Relaxed structures: Fm-3m BaF2(111) on Pnma LaAsTe(001)

2 cells of BaF2(111) on 1 of LaAsTe(001), with [10-1] along [010]; the film is strained by +4.8% and −3.9% in the plane and −0.1% along its normal. The learned potential PET-MAD placed the film on the substrate, for up to three pairs of terminations. DFT then relaxed up to 6 Å on each side of the interface, with the rest of the substrate held and the rest of the film rigid, and the same atoms of each slab alone.

The interface (10 As, 12 Ba, 24 F, 10 La and 10 Te atoms), relaxed in r2SCAN+rVV10:
66
Lattice="4.1834 0 0 0 7.8981 0 0 0 60.48" pbc="T T F"
Te 1.048 3.256 7.289
La 3.146 5.448 7.876
As 3.135 0.599 8.511
As 1.047 7.234 9.423
La 1.046 2.127 10.573
Te 3.138 4.531 10.819
La 1.046 6.134 12.636
Te 3.138 0.729 12.69
As 1.046 3.251 13.851
As 3.138 4.647 14.65
Te 1.046 7.169 15.812
La 3.138 1.764 15.866
La 3.138 5.713 17.816
Te 1.046 3.22 17.87
As 3.138 0.698 19.031
As 1.046 7.2 19.831
La 1.046 2.185 21.046
Te 3.138 4.678 20.992
Te 3.138 0.729 23.05
La 1.046 6.134 22.996
As 1.046 3.251 24.211
As 3.138 4.647 25.011
La 3.138 1.764 26.226
Te 1.046 7.169 26.172
Te 1.048 3.353 28.181
La 3.139 5.784 28.241
As 3.142 0.736 29.262
As 1.05 7.323 30.242
La 1.056 2.322 31.236
Te 3.147 4.955 31.808
F 3.148 1.564 32.227
F 1.058 2.128 33.832
Ba 1.058 4.641 34.544
Ba 3.151 0.78 34.56
F 1.06 7.197 35.386
F 3.151 3.344 35.514
F 3.155 0.791 37.231
F 1.063 4.768 37.243
Ba 3.155 3.398 38.131
Ba 1.063 7.333 38.113
F 1.063 2.03 39.018
F 3.155 5.979 39.018
F 3.156 3.422 40.788
F 1.065 7.371 40.788
Ba 1.063 2.067 41.679
Ba 3.155 6.016 41.679
F 3.155 0.713 42.57
F 1.063 4.662 42.57
F 1.065 2.106 44.34
F 3.156 6.055 44.34
Ba 3.155 0.751 45.231
Ba 1.063 4.7 45.231
F 3.155 3.346 46.122
F 1.063 7.295 46.122
F 3.156 0.79 47.892
F 1.065 4.739 47.892
Ba 3.151 3.372 48.793
Ba 1.059 7.321 48.793
F 1.064 2.009 49.705
F 3.155 5.958 49.705
F 3.158 3.406 51.431
F 1.067 7.355 51.431
Ba 1.064 2.054 52.34
Ba 3.156 6.003 52.34
F 3.159 0.714 53.162
F 1.067 4.663 53.162

The strained slab of Fm-3m BaF2(111) alone (12 Ba and 24 F atoms), relaxed in r2SCAN+rVV10:
36
Lattice="4.1834 0 0 0 7.8981 0 0 0 33.6" pbc="T T F"
F 1.092 2.389 7.096
F 3.186 6.332 7.094
Ba 3.18 1.049 7.916
Ba 1.092 4.996 7.915
F 3.182 3.64 8.825
F 1.091 7.588 8.821
F 3.18 1.086 10.547
F 1.089 5.037 10.553
Ba 3.178 3.673 11.461
Ba 1.086 7.62 11.463
F 1.088 2.304 12.362
F 3.179 6.253 12.362
F 3.181 3.697 14.132
F 1.089 7.646 14.132
Ba 1.088 2.341 15.024
Ba 3.18 6.29 15.024
F 3.179 0.988 15.914
F 1.088 4.937 15.914
F 1.089 2.38 17.684
F 3.181 6.329 17.684
Ba 3.18 1.025 18.575
Ba 1.088 4.974 18.575
F 3.179 3.62 19.466
F 1.088 7.569 19.466
F 3.181 1.064 21.236
F 1.089 5.013 21.236
Ba 3.175 3.646 22.137
Ba 1.084 7.596 22.137
F 1.089 2.283 23.049
F 3.18 6.232 23.049
F 3.183 3.68 24.775
F 1.091 7.629 24.775
Ba 1.089 2.329 25.684
Ba 3.18 6.278 25.684
F 3.183 0.988 26.506
F 1.092 4.937 26.506
